Relaxed structures: Fm-3m Li2Te(110) on Fm-3m Na2Te(110)

4 cells of Li2Te(110) on 3 of Na2Te(110), with [1-10] along [1-1-2]; the film is strained by −3.5% and −3.5% in the plane and +1.9% along its normal. The learned potential PET-MAD placed the film on the substrate, for up to three pairs of terminations. DFT then relaxed up to 6 Å on each side of the interface, with the rest of the substrate held and the rest of the film rigid, and the same atoms of each slab alone.

The interface (64 Li, 48 Na and 56 Te atoms), relaxed in r2SCAN+rVV10:
168
Lattice="5.1078 7.2235 0 -10.2155 7.2235 0 0 0 50.4" pbc="T T F"
Te -2.543 3.611 6.693
Te -7.651 10.834 6.693
Te -2.543 10.834 6.693
Na 0.009 1.986 6.755
Na -5.099 5.235 6.759
Na 0.009 5.235 6.759
Na -5.098 9.209 6.755
Na 0.009 9.209 6.755
Na -5.099 12.459 6.759
Te -0.001 0.002 9.133
Te -5.109 7.226 9.133
Te -0.001 7.226 9.133
Na -2.553 1.822 9.2
Na -2.555 5.4 9.197
Na 2.553 5.401 9.197
Na -7.66 9.046 9.2
Na -2.553 9.046 9.2
Na -2.555 12.624 9.197
Na 0 1.806 11.741
Te -2.554 3.612 11.741
Te 2.554 3.612 11.741
Na -5.108 5.418 11.741
Na 0 5.418 11.741
Na -5.108 9.029 11.741
Na 0 9.029 11.741
Te -2.554 10.835 11.741
Na -5.108 12.641 11.741
Te 0 0 14.295
Na -2.554 1.806 14.295
Na -7.662 5.418 14.295
Na -2.554 5.418 14.295
Na 2.554 5.418 14.295
Te -5.108 7.223 14.295
Te 0 7.223 14.295
Na -7.662 9.029 14.295
Na -2.554 9.029 14.295
Na 0 1.806 16.849
Te -2.554 3.612 16.849
Te 2.554 3.612 16.849
Na -5.108 5.418 16.849
Na 0 5.418 16.849
Na -5.108 9.029 16.849
Na 0 9.029 16.849
Te -2.554 10.835 16.849
Na -5.108 12.641 16.849
Te 0 0 19.403
Na -2.554 1.806 19.403
Na -7.662 5.418 19.403
Na -2.554 5.418 19.403
Na 2.554 5.418 19.403
Te -5.108 7.223 19.403
Te 0 7.223 19.403
Na -7.662 9.029 19.403
Na -2.554 9.029 19.403
Na -5.188 9.095 21.842
Na -5.051 12.572 21.836
Na 0.03 1.835 21.896
Te 2.522 3.723 21.946
Na -5.142 5.389 21.899
Te -2.536 10.723 21.929
Te -2.564 3.607 22.145
Na -0.046 5.445 22.068
Na 0.029 8.991 22.06
Te -9.991 7.108 24.219
Te -5.367 7.339 24.232
Na -7.774 9.14 24.417
Na -2.491 12.517 24.385
Na -2.676 8.961 24.53
Na 2.674 5.476 24.576
Na -2.769 5.658 24.639
Na 2.728 8.757 24.595
Te -0.021 7.205 24.694
Li -6.042 6.578 26.867
Li -9.365 7.724 26.901
Te 1.24 3.384 27.142
Te -1.423 10.913 27.114
Li 0.912 6.142 27.175
Li -1.043 8.165 27.172
Te -3.526 7.098 27.595
Te 3.426 7.137 27.567
Li -3.736 9.714 27.733
Li -6.685 11.765 27.812
Li -1.124 2.437 27.883
Li -4.149 4.586 27.882
Te -7.733 7.126 29.529
Li -7.814 9.773 29.636
Li -2.57 11.696 29.617
Li 0.043 4.429 29.67
Te -0.072 7.128 29.71
Li -5.135 7.919 29.703
Li -0.201 9.823 29.683
Te -5.184 10.727 29.745
Li -5.216 13.541 29.705
Te -2.635 3.504 29.783
Li -2.547 6.234 29.892
Li 2.412 7.99 29.869
Li -1.379 2.624 32.058
Te 1.199 3.51 32.059
Li -3.881 4.395 32.062
Li -6.487 6.236 32.058
Li 1.175 6.236 32.058
Te -3.909 7.122 32.059
Te 3.753 7.122 32.059
Li -8.989 8.007 32.062
Li -1.327 8.007 32.062
Li -3.933 9.848 32.058
Te -1.355 10.734 32.059
Li -6.435 11.619 32.062
Te -2.632 3.51 34.396
Li -0.05 4.395 34.399
Li -2.656 6.236 34.395
Te -7.74 7.122 34.396
Te -0.078 7.122 34.396
Li -5.158 8.007 34.399
Li 2.504 8.007 34.399
Li -7.764 9.848 34.395
Li -0.102 9.848 34.395
Te -5.186 10.734 34.396
Li -2.604 11.619 34.399
Li -5.21 13.46 34.395
Li -1.379 2.624 36.733
Te 1.199 3.51 36.733
Li -3.881 4.395 36.736
Li -6.487 6.236 36.733
Li 1.175 6.236 36.733
Te -3.909 7.122 36.733
Te 3.753 7.122 36.733
Li -8.989 8.007 36.736
Li -1.327 8.007 36.736
Li -3.933 9.848 36.733
Te -1.355 10.734 36.733
Li -6.435 11.619 36.736
Te -2.632 3.51 39.07
Li -0.05 4.395 39.073
Li -2.656 6.236 39.07
Te -7.74 7.122 39.07
Te -0.078 7.122 39.07
Li -5.158 8.007 39.073
Li 2.504 8.007 39.073
Li -7.764 9.848 39.07
Li -0.102 9.848 39.07
Te -5.186 10.734 39.07
Li -2.604 11.619 39.073
Li -5.21 13.46 39.07
Li -1.406 2.644 41.409
Te 1.199 3.51 41.4
Li -3.857 4.377 41.407
Li -6.514 6.255 41.409
Li 1.148 6.255 41.409
Te -3.909 7.122 41.4
Te 3.753 7.122 41.4
Li -8.965 7.989 41.407
Li -1.303 7.989 41.407
Li -3.96 9.867 41.409
Te -1.355 10.734 41.4
Li -6.411 11.601 41.407
Li -2.52 6.144 43.549
Li -7.628 9.755 43.549
Li 0.034 9.755 43.549
Li -5.074 13.367 43.549
Li -0.177 4.487 43.559
Li -5.285 8.098 43.559
Li 2.377 8.098 43.559
Li -2.731 11.71 43.559
Te -2.629 3.51 43.758
Te -7.737 7.122 43.758
Te -0.075 7.122 43.758
Te -5.183 10.733 43.758

The strained slab of Fm-3m Li2Te(110) alone (64 Li and 32 Te atoms), relaxed in r2SCAN+rVV10:
96
Lattice="5.1078 7.2235 0 -10.2155 7.2235 0 0 0 30.24" pbc="T T F"
Te 1.192 3.506 6.926
Te -3.917 7.119 6.928
Te 3.744 7.114 6.926
Te -1.362 10.728 6.925
Li -1.255 2.525 7.14
Li -4.019 4.484 7.133
Li -6.365 6.139 7.141
Li 1.299 6.138 7.146
Li -9.129 8.094 7.138
Li -1.465 8.091 7.133
Li -3.806 9.752 7.146
Li -6.571 11.703 7.13
Te -2.642 3.505 9.288
Li -0.034 4.367 9.273
Li -2.692 6.248 9.278
Te -7.75 7.117 9.289
Te -0.089 7.116 9.29
Li -5.141 7.983 9.276
Li 2.518 7.985 9.276
Li -7.798 9.863 9.277
Li -0.135 9.862 9.275
Te -5.196 10.729 9.289
Li -2.587 11.598 9.278
Li -5.248 13.473 9.28
Li -1.39 2.617 11.615
Te 1.188 3.503 11.615
Li -3.892 4.388 11.618
Li -6.498 6.229 11.615
Li 1.164 6.229 11.615
Te -3.919 7.115 11.615
Te 3.742 7.115 11.615
Li -8.999 8 11.618
Li -1.338 8 11.618
Li -3.944 9.841 11.615
Te -1.366 10.727 11.615
Li -6.446 11.612 11.618
Te -2.643 3.503 13.952
Li -0.061 4.388 13.955
Li -2.667 6.229 13.952
Te -7.75 7.115 13.952
Te -0.089 7.115 13.952
Li -5.169 8 13.955
Li 2.493 8 13.955
Li -7.775 9.841 13.952
Li -0.113 9.841 13.952
Te -5.196 10.727 13.952
Li -2.615 11.612 13.955
Li -5.221 13.453 13.952
Li -1.39 2.617 16.289
Te 1.188 3.503 16.29
Li -3.892 4.388 16.293
Li -6.498 6.229 16.289
Li 1.164 6.229 16.289
Te -3.919 7.115 16.29
Te 3.742 7.115 16.29
Li -8.999 8 16.293
Li -1.338 8 16.293
Li -3.944 9.841 16.289
Te -1.366 10.727 16.29
Li -6.446 11.612 16.293
Te -2.643 3.503 18.627
Li -0.061 4.388 18.63
Li -2.667 6.229 18.626
Te -7.75 7.115 18.627
Te -0.089 7.115 18.627
Li -5.169 8 18.63
Li 2.493 8 18.63
Li -7.775 9.841 18.626
Li -0.113 9.841 18.626
Te -5.196 10.727 18.627
Li -2.615 11.612 18.63
Li -5.221 13.453 18.626
Li -1.417 2.637 20.966
Te 1.189 3.503 20.957
Li -3.868 4.37 20.964
Li -6.524 6.248 20.966
Li 1.137 6.248 20.966
Te -3.919 7.115 20.957
Te 3.743 7.115 20.957
Li -8.976 7.982 20.964
Li -1.314 7.982 20.964
Li -3.971 9.86 20.966
Te -1.365 10.727 20.957
Li -6.422 11.594 20.964
Li -0.188 4.48 23.116
Li -2.531 6.137 23.106
Li -5.295 8.091 23.116
Li 2.366 8.091 23.116
Li -7.639 9.749 23.106
Li 0.023 9.749 23.106
Li -2.742 11.703 23.116
Li -5.085 13.36 23.106
Te -2.64 3.503 23.315
Te -7.747 7.115 23.315
Te -0.086 7.115 23.315
Te -5.194 10.726 23.315
